Relaxed point defects in Bi2CdS4 (R-3m)

Each is one defect in a periodic cell, named by the atoms that it adds and removes. Nearby atoms may have rearranged, and its site needn't be the most stable one. Unless it was free, the lattice is the bulk crystal's, which may come from another functional.

One S vacancy (Bi18Cd9S35), relaxed in HSE06+D3(BJ):
62
Lattice="5.9196 10.2531 0 -11.8392 0 0 -1.9732 1.1392 12.0161" pbc="T T T"
Cd -5.92 3.418 0.018
Cd -1.976 3.433 0
Cd -3.927 6.823 0.001
Cd -1.952 10.242 0.001
Cd 1.959 10.248 0
Cd 0.003 6.834 0.093
S -9.918 1.143 1.446
S -5.943 1.142 1.43
S -1.991 1.15 1.445
S -7.938 4.583 1.433
S -3.961 4.575 1.43
S -5.949 8.017 1.446
S -0.013 4.476 1.573
S -2.09 8.042 1.567
S 2.036 8.027 1.573
Bi 0.004 2.186 3.233
Bi -4.032 9.163 3.238
Bi 4.029 9.157 3.233
Bi -7.896 2.275 3.297
Bi -3.942 2.276 3.298
Bi -5.918 5.701 3.297
Bi -1.982 5.691 3.294
Bi 1.986 5.689 3.306
Bi 0 9.124 3.294
S -9.873 3.391 4.7
S -5.942 3.431 4.699
S -2.002 3.412 4.695
S -3.985 6.847 4.696
S -0.021 6.848 4.706
S -7.874 6.855 4.7
S -2.002 10.281 4.696
S 1.963 10.281 4.695
S -9.88 1.126 7.311
S -5.907 1.13 7.317
S -1.92 1.109 7.306
S 0.022 4.545 7.335
S -3.932 4.551 7.317
S -5.915 7.993 7.311
S -1.963 7.969 7.325
S 1.995 7.962 7.335
S -7.87 4.544 7.353
Bi -11.837 2.281 8.74
Bi -7.893 2.266 8.732
Bi -3.949 2.28 8.705
Bi -5.909 5.702 8.732
Bi -1.973 5.704 8.736
Bi -7.894 9.11 8.74
Bi -3.955 9.119 8.734
Bi -0.006 9.11 8.736
Bi -9.868 5.697 8.756
S -5.892 3.402 10.538
S -9.837 3.398 10.573
S -1.955 3.419 10.579
S -7.861 6.82 10.573
S -3.904 6.818 10.585
S 0.009 6.83 10.574
S -5.879 10.23 10.59
S -1.937 10.225 10.585
S 1.981 10.237 10.579
Cd -1.98 1.143 11.976
Cd 0.002 4.569 12.013
Cd 1.963 7.967 12.013
